Relaxed surfaces of KP4Al2GaSn (R3m)

Miller indices refer to the conventional cell with roughly a = 3.9 Å, c = 47.4 Å. A slab's termination, or an adsorbate's site, needn't be the most stable one. Unless it was free, the lattice is the bulk crystal's, which may come from another functional.

A (0001) slab (4 Al, 2 Ga, 2 K, 8 P and 2 Sn atoms), relaxed in r2SCAN+rVV10 with the first 8 atoms held:
18
Lattice="3.8775 0 0 0 6.716 0 0 0 31.3831" pbc="T T F"
P 0 2.239 13.279
P 1.939 5.597 13.279
Al 0 0 14.011
Al 1.939 3.358 14.011
P 0 0 16.416
P 1.939 3.358 16.416
Ga 1.939 1.119 17.162
Ga 0 4.477 17.162
K 0 0.05 7.99
P 0 4.472 10.024
P 1.939 1.125 10.096
Al 0 2.269 10.849
Al 1.939 5.567 10.86
Sn 0 4.503 19.85
Sn 1.939 1.092 19.852
P 1.939 3.365 21.061
P 0 6.705 21.123
K 0 2.288 23.23

A (11-20) slab (12 Al, 6 Ga, 6 K, 24 P and 6 Sn atoms), relaxed in r2SCAN+rVV10:
54
Lattice="6.716 0 0 2.2387 15.8231 0 0 0 25.2538" pbc="T T F"
K 6.628 0.179 7.232
P 2.302 5.572 7.614
P 6.834 8.62 7.586
P 4.411 2.341 7.74
P 6.801 13.367 7.666
Sn 4.779 12.05 8.035
Al 2.479 3.37 8.339
Al 6.988 6.399 8.275
Ga 4.864 9.411 8.369
Ga 7.756 9.399 9.644
Sn 7.767 12.065 9.588
K 5.554 15.742 9.56
P 1.014 2.204 9.706
Al 5.49 3.035 9.703
Al 3.275 6.201 9.66
P 3.291 13.311 9.656
P 5.514 5.445 9.775
P 3.269 8.582 9.796
P 2.173 5.443 11.625
P 6.671 8.612 11.625
Sn 4.42 12.062 11.636
P 6.677 13.245 11.634
K 8.877 15.724 11.625
P 4.385 2.213 11.657
Al 2.15 3.023 11.679
Al 6.653 6.205 11.71
Ga 4.432 9.383 11.712
Al 3.295 6.205 13.543
Ga 7.79 9.383 13.542
P 1.027 2.213 13.597
Al 5.508 3.023 13.575
P 5.531 5.443 13.629
P 3.313 8.612 13.629
Sn 7.778 12.062 13.618
P 3.319 13.245 13.62
K 5.518 15.724 13.628
P 4.372 2.204 15.548
P 2.156 5.445 15.479
P 6.627 8.582 15.458
Al 2.132 3.035 15.551
Al 6.633 6.201 15.593
Ga 4.398 9.399 15.61
P 6.649 13.311 15.597
Sn 4.409 12.065 15.666
K 8.912 15.742 15.694
Al 5.837 3.37 16.915
Ga 1.506 9.411 16.885
Al 3.63 6.399 16.978
Sn 8.137 12.05 17.219
P 1.053 2.341 17.514
P 5.66 5.572 17.639
P 3.443 13.367 17.588
P 3.476 8.62 17.667
K 3.27 0.179 18.022

A (0001) slab (2 Al, 1 Ga, 1 K, 4 P and 1 Sn atoms), relaxed in r2SCAN+rVV10 with the first 3 atoms held:
9
Lattice="3.8775 0 0 -1.9388 3.358 0 0 0 28.858" pbc="T T F"
P 0 2.239 13.279
Al 0 0 14.011
P 0 0 16.416
K 0 0 7.88
P 1.939 1.119 10.055
Al 0 2.239 10.904
Ga 1.939 1.119 17.183
Sn 1.939 1.119 19.851
P 0 0 21.001

A (0 1 -1 20) slab (24 Al, 12 Ga, 12 K, 48 P and 12 Sn atoms), relaxed in r2SCAN+rVV10 with the first 38 atoms held:
108
Lattice="7.755 0 0 0 27.4142 0 0 0 27.1892" pbc="T T F"
K 0 21.932 11.656
K 3.878 21.932 11.656
P 1.939 15.904 12.825
P 5.816 15.904 12.825
P 1.939 2.262 12.917
P 5.816 2.262 12.917
Al 0 3.599 12.869
Al 3.878 3.599 12.869
P 1.939 7.729 12.894
P 5.816 7.729 12.894
Ga 0 9.074 12.858
Ga 3.878 9.074 12.858
P 1.939 24.164 12.875
P 5.816 24.164 12.875
Al 0 25.544 12.888
Al 3.878 25.544 12.888
Sn 1.939 13.363 13.107
Sn 5.816 13.363 13.107
K 1.939 19.19 13.595
K 5.816 19.19 13.595
Al 1.939 0.857 14.807
Al 5.816 0.857 14.807
P 0 4.987 14.832
P 3.878 4.987 14.832
Ga 1.939 6.332 14.796
Ga 5.816 6.332 14.796
P 0 13.162 14.763
P 3.878 13.162 14.763
P 0 21.422 14.813
P 3.878 21.422 14.813
Al 1.939 22.802 14.826
Al 5.816 22.802 14.826
P 0 26.934 14.855
P 3.878 26.934 14.855
Sn 0 10.62 15.045
Sn 3.878 10.62 15.045
K 0 16.448 15.533
K 3.878 16.448 15.533
K 0 0.267 7.536
P 1.038 21.44 8.702
P 6.717 21.44 8.702
P 1.937 2.203 8.927
P 5.818 2.203 8.927
P 1.94 7.627 8.854
P 5.815 7.627 8.854
P 1.953 13.118 8.873
P 5.802 13.118 8.873
Sn 1.816 18.898 9.053
Sn 5.939 18.898 9.053
Al 0 8.732 9.438
Al 3.878 8.734 9.438
Al 0 3.313 9.517
Al 3.878 3.296 9.467
Ga 0 14.229 9.48
Ga 3.878 14.286 9.494
K 1.934 24.656 9.72
K 5.821 24.656 9.72
P 3.878 18.88 10.75
P 0 26.887 10.84
Al 1.945 6.415 10.892
Al 5.81 6.415 10.892
P 0 10.504 10.943
P 3.878 10.504 10.95
Ga 1.94 11.853 10.879
Ga 5.815 11.853 10.879
P 0 18.712 10.899
P 3.878 26.874 10.867
Al 1.953 0.824 10.97
Al 5.802 0.824 10.97
P 0 5.076 10.996
P 3.878 5.051 10.972
Sn 0 16.243 11.198
Sn 3.878 16.361 11.179
P 1.938 2.3 16.719
P 5.817 2.3 16.719
P 1.927 10.359 16.687
P 5.828 10.359 16.687
Ga 3.878 3.643 16.802
Ga 0 3.656 16.82
P 1.936 18.737 16.755
P 5.819 18.737 16.755
P 1.94 24.232 16.762
P 5.815 24.232 16.762
Al 0 25.569 16.846
Al 3.878 25.575 16.846
Al 0 20.131 16.872
Al 3.878 20.122 16.875
Sn 1.962 7.776 17.015
Sn 5.793 7.776 17.015
K 1.987 13.554 17.683
K 5.768 13.554 17.683
Ga 1.941 0.528 18.229
Ga 5.814 0.528 18.229
Al 1.937 22.458 18.286
Al 5.818 22.458 18.286
Al 1.935 17.061 18.365
Al 5.82 17.061 18.365
P 0 7.419 18.573
P 3.878 7.597 18.653
P 0 15.834 18.73
P 3.878 15.867 18.751
P 0 21.377 18.905
P 3.878 21.379 18.9
P 0 26.853 18.856
P 3.878 26.851 18.863
Sn 3.878 5.07 19.122
Sn 0 4.939 19.2
K 0 10.273 19.558

A (11-23) slab (12 Al, 6 Ga, 6 K, 24 P and 6 Sn atoms), relaxed in r2SCAN+rVV10 with the first 20 atoms held:
54
Lattice="6.716 0 0 -1.1193 15.9414 0 0 0 26.7991" pbc="T T F"
P 3.358 12.967 11.322
K 5.597 15.474 11.629
P 4.477 1.798 11.906
Al 2.239 2.6 12.005
P 2.239 4.991 12.298
Al 0 5.717 12.387
P 0 8.104 12.679
Ga 4.477 8.845 12.77
Sn 4.477 11.504 13.096
P 0 12.732 13.246
K 2.239 15.238 13.553
P 1.119 1.563 13.831
Al 5.597 2.364 13.929
P 5.597 4.755 14.222
Al 3.358 5.482 14.311
P 3.358 7.868 14.603
Ga 1.119 8.609 14.694
Sn 1.119 11.269 15.02
P 3.358 12.496 15.17
K 5.597 15.002 15.477
K 0.348 0.739 7.192
P 4.498 2.268 7.991
P 2.384 5.571 8.302
Al 2.624 3.296 8.748
P 0.179 8.614 8.653
Al 0.345 6.318 9.039
P 0.051 13.363 9.316
Ga 4.913 9.31 9.495
Sn 4.765 11.963 9.473
K 2.315 15.648 9.581
P 1.116 2.018 9.969
Al 5.566 2.791 10.026
P 5.573 5.183 10.387
Al 3.334 5.959 10.419
P 3.304 8.314 10.793
Ga 1.07 9.155 10.802
Sn 1.07 11.829 11.055
P 4.439 1.31 15.761
Al 2.197 2.113 15.882
P 2.207 4.51 16.127
Al -0.038 5.24 16.282
P -0.063 7.61 16.481
Ga 4.428 8.447 16.665
Sn 4.485 11.093 17.04
P 0.001 12.344 17.116
Al 5.903 2.284 17.264
P 1.094 1.153 17.708
Al 3.689 5.285 17.714
Ga 1.539 8.26 17.983
P 5.72 4.38 18.249
K 2.334 15.086 18.166
Sn 1.529 10.895 18.478
P 3.53 7.42 18.634
P 3.481 12.173 19.086

A (11-23) slab (12 Al, 6 Ga, 6 K, 24 P and 6 Sn atoms), relaxed in r2SCAN+rVV10 with the first 20 atoms held:
54
Lattice="6.716 0 0 -1.1193 15.9414 0 0 0 26.7991" pbc="T T F"
P 3.358 12.967 11.322
K 5.597 15.474 11.629
P 4.477 1.798 11.906
Al 2.239 2.6 12.005
P 2.239 4.991 12.298
Al 0 5.717 12.387
P 0 8.104 12.679
Ga 4.477 8.845 12.77
Sn 4.477 11.504 13.096
P 0 12.732 13.246
K 2.239 15.238 13.553
P 1.119 1.563 13.831
Al 5.597 2.364 13.929
P 5.597 4.755 14.222
Al 3.358 5.482 14.311
P 3.358 7.868 14.603
Ga 1.119 8.609 14.694
Sn 1.119 11.269 15.02
P 3.358 12.496 15.17
K 5.597 15.002 15.477
K 0.293 0.529 7.302
P 4.495 2.252 8.008
P 2.385 5.572 8.301
Al 2.611 3.297 8.737
P 0.176 8.622 8.655
Al 0.345 6.328 9.036
P 0.045 13.365 9.304
Sn 4.727 11.991 9.423
Ga 4.915 9.345 9.498
K 2.302 15.636 9.608
P 1.116 2.016 9.969
Al 5.57 2.799 10.034
P 5.573 5.188 10.384
Al 3.334 5.967 10.418
P 3.307 8.323 10.789
Ga 1.07 9.16 10.802
Sn 1.064 11.838 11.047
P 4.44 1.308 15.763
Al 2.201 2.118 15.877
P 2.208 4.511 16.13
Al -0.038 5.244 16.283
P -0.062 7.613 16.482
Ga 4.428 8.449 16.665
Sn 4.482 11.095 17.043
P 0.002 12.342 17.116
Al 5.898 2.289 17.265
P 1.094 1.157 17.703
Al 3.689 5.291 17.716
Ga 1.54 8.268 17.984
K 2.317 15.052 18.143
P 5.72 4.383 18.251
Sn 1.527 10.895 18.49
P 3.531 7.424 18.635
P 3.485 12.166 19.097
